Relaxed crystal structures

SrP2O6 (P21), relaxed in r2SCAN+rVV10:
{"group": "P2_1", "cell": {"a": 7.325, "b": 18.607, "c": 7.333, "beta": 89.86}, "sites": [["Sr", "2a", 0.0075, 0, 0.0088], ["Sr", "2a", 0.0092, 0.3741, 0.4928], ["Sr", "2a", 0.4927, 0.7489, 0.5085], ["Sr", "2a", 0.4955, 0.6239, 0.0106], ["P", "2a", 0.0093, 0.172, 0.9468], ["P", "2a", 0.0108, 0.2031, 0.5476], ["P", "2a", 0.0551, 0.0479, 0.4891], ["P", "2a", 0.05, 0.3268, 0.0142], ["P", "2a", 0.4559, 0.0778, 0.4837], ["P", "2a", 0.4534, 0.2965, 0.0129], ["P", "2a", 0.4899, 0.4221, 0.5495], ["P", "2a", 0.4862, 0.4519, 0.9515], ["O", "2a", 0.0374, 0.8731, 0.8443], ["O", "2a", 0.0357, 0.5007, 0.6483], ["O", "2a", 0.0449, 0.7495, 0.9764], ["O", "2a", 0.0431, 0.6245, 0.5202], ["O", "2a", 0.0519, 0.3567, 0.8263], ["O", "2a", 0.0646, 0.0196, 0.6782], ["O", "2a", 0.0862, 0.1896, 0.7483], ["O", "2a", 0.1593, 0.7472, 0.4495], ["O", "2a", 0.165, 0.1391, 0.0469], ["O", "2a", 0.1602, 0.6278, 0.0608], ["O", "2a", 0.1663, 0.2347, 0.4442], ["O", "2a", 0.2534, 0.0652, 0.4111], ["O", "2a", 0.2512, 0.3105, 0.0847], ["O", "2a", 0.3199, 0.8945, 0.4468], ["O", "2a", 0.3264, 0.482, 0.051], ["O", "2a", 0.3463, 0.9974, 0.0491], ["O", "2a", 0.3523, 0.3753, 0.4583], ["O", "2a", 0.4146, 0.4367, 0.75], ["O", "2a", 0.441, 0.607, 0.6747], ["O", "2a", 0.4563, 0.1233, 0.6513], ["O", "2a", 0.4554, 0.8743, 0.9762], ["O", "2a", 0.4576, 0.7501, 0.8474], ["O", "2a", 0.454, 0.2678, 0.8237], ["O", "2a", 0.4779, 0.4996, 0.4569]]}

SrAs2O6 (P-31m), relaxed in r2SCAN+rVV10:
{"group": "P-31m", "cell": {"a": 4.862, "c": 5.426}, "sites": [["Sr", "1a", 0, 0, 0], ["As", "2d", "1/3", "2/3", 0.5], ["O", "6k", 0.3827, 0, 0.3088]]}

Sr2PdO3 (Immm), relaxed in r2SCAN+rVV10:
{"group": "Immm", "cell": {"a": 3.988, "b": 3.507, "c": 12.76}, "sites": [["Sr", "4i", 0, 0, 0.3529], ["Pd", "2a", 0, 0, 0], ["O", "4i", 0, 0, 0.1603], ["O", "2b", 0.5, 0, 0]]}

SrI2 (Pbca), relaxed in r2SCAN+rVV10:
{"group": "Pbca", "cell": {"a": 15.144, "b": 8.273, "c": 7.89}, "sites": [["Sr", "8c", 0.109, 0.4479, 0.278], ["I", "8c", 0.2008, 0.1039, 0.1679], ["I", "8c", 0.9635, 0.2702, 0.0069]]}

SrIF (P4/nmm), relaxed in r2SCAN+rVV10:
{"group": "P4/nmm", "origin": 2, "cell": {"a": 4.245, "c": 8.784}, "sites": [["Sr", "2c", 0.25, 0.25, 0.1505], ["F", "2a", 0.75, 0.25, 0], ["I", "2c", 0.25, 0.25, 0.6681]]}

Sr3As4O12Br2 (P-3), relaxed in r2SCAN+rVV10:
{"group": "P-3", "cell": {"a": 4.836, "c": 16.652}, "sites": [["Sr", "1a", 0, 0, 0], ["Sr", "2c", 0, 0, 0.3285], ["As", "2d", "1/3", "2/3", 0.1637], ["As", "2d", "1/3", "2/3", 0.837], ["O", "6g", 0.3823, -0.0006, 0.101], ["O", "6g", 0.6236, 0.0013, 0.2253], ["Br", "2d", "1/3", "2/3", 0.4144]]}

Sr3As4O12Cl2 (P-3), relaxed in r2SCAN+rVV10:
{"group": "P-3", "cell": {"a": 4.823, "c": 15.936}, "sites": [["Sr", "1a", 0, 0, 0], ["Sr", "2c", 0, 0, 0.3441], ["As", "2d", "1/3", "2/3", 0.1715], ["As", "2d", "1/3", "2/3", 0.8295], ["O", "6g", 0.3818, -0.0007, 0.1059], ["O", "6g", 0.6251, 0.0016, 0.2357], ["Cl", "2d", "1/3", "2/3", 0.4208]]}

Sr3As4O12Cl2 (R-3), relaxed in r2SCAN+rVV10:
{"group": "R-3", "cell": {"a": 4.846, "c": 45.477}, "sites": [["Sr", "3a", 0, 0, 0], ["Sr", "6c", 0, 0, 0.1203], ["As", "6c", 0, 0, 0.2735], ["As", "6c", 0, 0, 0.3929], ["O", "18f", 0.3836, 0.0007, 0.0369], ["O", "18f", 0.6222, -0.0016, 0.0824], ["Cl", "6c", 0, 0, 0.1881]]}

Sr3As4O12Br2 (R-3), relaxed in r2SCAN+rVV10:
{"group": "R-3", "cell": {"a": 4.854, "c": 47.534}, "sites": [["Sr", "3a", 0, 0, 0], ["Sr", "6c", 0, 0, 0.1149], ["As", "6c", 0, 0, 0.2762], ["As", "6c", 0, 0, 0.3902], ["O", "18f", 0.3838, 0.0006, 0.0352], ["O", "18f", 0.6218, -0.0014, 0.0787], ["Br", "6c", 0, 0, 0.1903]]}

Sr3As4O12I2 (P-3), relaxed in r2SCAN+rVV10:
{"group": "P-3", "cell": {"a": 4.849, "c": 17.762}, "sites": [["Sr", "1a", 0, 0, 0], ["Sr", "2c", 0, 0, 0.307], ["As", "2d", "1/3", "2/3", 0.1532], ["As", "2d", "1/3", "2/3", 0.8474], ["O", "6g", 0.3827, -0.0004, 0.0945], ["O", "6g", 0.6217, 0.0009, 0.211], ["I", "2d", "1/3", "2/3", 0.4069]]}

Sr3As4O12I2 (R-3), relaxed in r2SCAN+rVV10:
{"group": "R-3", "cell": {"a": 4.851, "c": 53.148}, "sites": [["Sr", "3a", 0, 0, 0], ["Sr", "6c", 0, 0, 0.1026], ["As", "6c", 0, 0, 0.2822], ["As", "6c", 0, 0, 0.3843], ["O", "18f", 0.3832, 0.0004, 0.0316], ["O", "18f", 0.6208, -0.0009, 0.0705], ["I", "6c", 0, 0, 0.1975]]}

Sr2As3O9I (P-3), relaxed in r2SCAN+rVV10:
{"group": "P-3", "cell": {"a": 4.851, "c": 23.189}, "sites": [["Sr", "2c", 0, 0, 0.1172], ["Sr", "2c", 0, 0, 0.3522], ["As", "2d", "1/3", "2/3", 0], ["As", "2d", "1/3", "2/3", 0.2344], ["As", "2d", "1/3", "2/3", 0.766], ["O", "6g", 0.3821, 0, 0.0447], ["O", "6g", 0.3826, -0.0004, 0.1895], ["O", "6g", 0.6216, 0.0009, 0.2788], ["I", "2d", "1/3", "2/3", 0.4287]]}

Sr4MgAs8O24I2 (P-3), relaxed in r2SCAN+rVV10:
{"group": "P-3", "cell": {"a": 4.83, "c": 27.711}, "sites": [["Mg", "1a", 0, 0, 0], ["Sr", "2c", 0, 0, 0.1786], ["Sr", "2c", 0, 0, 0.3758], ["As", "2d", "1/3", "2/3", 0.0809], ["As", "2d", "1/3", "2/3", 0.9191], ["As", "2d", "1/3", "2/3", 0.277], ["As", "2d", "1/3", "2/3", 0.7233], ["O", "6g", 0.3591, 0, 0.0447], ["O", "6g", 0.6136, 0, 0.1184], ["O", "6g", 0.618, -0.0004, 0.2394], ["O", "6g", 0.3784, 0.0009, 0.3142], ["I", "2d", "1/3", "2/3", 0.4402]]}

Sr3MgAs6O18I2 (P3), relaxed in r2SCAN+rVV10:
{"group": "P3", "cell": {"a": 4.821, "c": 22.298}, "sites": [["Mg", "1a", 0, 0, -0.0002], ["Sr", "1a", 0, 0, 0.2221], ["Sr", "1a", 0, 0, 0.4676], ["Sr", "1a", 0, 0, 0.7768], ["As", "1b", "1/3", "2/3", 0.1005], ["As", "1c", "2/3", "1/3", 0.1005], ["As", "1b", "1/3", "2/3", 0.3446], ["As", "1c", "2/3", "1/3", 0.3442], ["As", "1b", "1/3", "2/3", 0.8994], ["As", "1c", "2/3", "1/3", 0.899], ["O", "3d", 0.3589, 0, 0.0555], ["O", "3d", 0.614, 0, 0.1471], ["O", "3d", 0.6185, -0.0004, 0.2978], ["O", "3d", 0.378, 0.0009, 0.3908], ["O", "3d", 0.6406, 0.0004, 0.9442], ["O", "3d", 0.3824, -0.0009, 0.8528], ["I", "1b", "1/3", "2/3", 0.5478], ["I", "1c", "2/3", "1/3", 0.6964]]}

Sr3MgAs6O18I2 (R3), relaxed in r2SCAN+rVV10:
{"group": "R3", "cell": {"a": 4.822, "c": 66.789}, "sites": [["Mg", "3a", 0, 0, 0], ["Sr", "3a", 0, 0, 0.0742], ["Sr", "3a", 0, 0, 0.1561], ["Sr", "3a", 0, 0, 0.9255], ["As", "3a", 0, 0, 0.7003], ["As", "3a", 0, 0, 0.3669], ["As", "3a", 0, 0, 0.7818], ["As", "3a", 0, 0, 0.4483], ["As", "3a", 0, 0, 0.6332], ["As", "3a", 0, 0, 0.2997], ["O", "9b", 0.359, 0, 0.0186], ["O", "9b", 0.614, 0, 0.0492], ["O", "9b", 0.6188, 0.0004, 0.0995], ["O", "9b", 0.3772, -0.0009, 0.1305], ["O", "9b", 0.6401, -0.0004, 0.9814], ["O", "9b", 0.3833, 0.0009, 0.9509], ["I", "3a", 0, 0, 0.8495], ["I", "3a", 0, 0, 0.2321]]}

Sr3MgAs6O18I2 (P3), relaxed in r2SCAN+rVV10:
{"group": "P3", "cell": {"a": 4.844, "c": 23.178}, "sites": [["Mg", "1a", 0, 0, 0.3256], ["Sr", "1a", 0, 0, 0.1161], ["Sr", "1a", 0, 0, 0.8813], ["Sr", "1a", 0, 0, 0.6459], ["As", "1b", "1/3", "2/3", 0.0006], ["As", "1c", "2/3", "1/3", 0.0006], ["As", "1b", "1/3", "2/3", 0.235], ["As", "1c", "2/3", "1/3", 0.235], ["As", "1b", "1/3", "2/3", 0.7663], ["As", "1c", "2/3", "1/3", 0.7658], ["O", "3d", 0.3837, 0, 0.046], ["O", "3d", 0.6201, 0, 0.9564], ["O", "3d", 0.3831, 0, 0.1908], ["O", "3d", 0.6157, 0.0005, 0.8114], ["O", "3d", 0.6333, 0, 0.2792], ["O", "3d", 0.376, -0.001, 0.722], ["I", "1a", 0, 0, 0.4349], ["I", "1c", "2/3", "1/3", 0.5723]]}
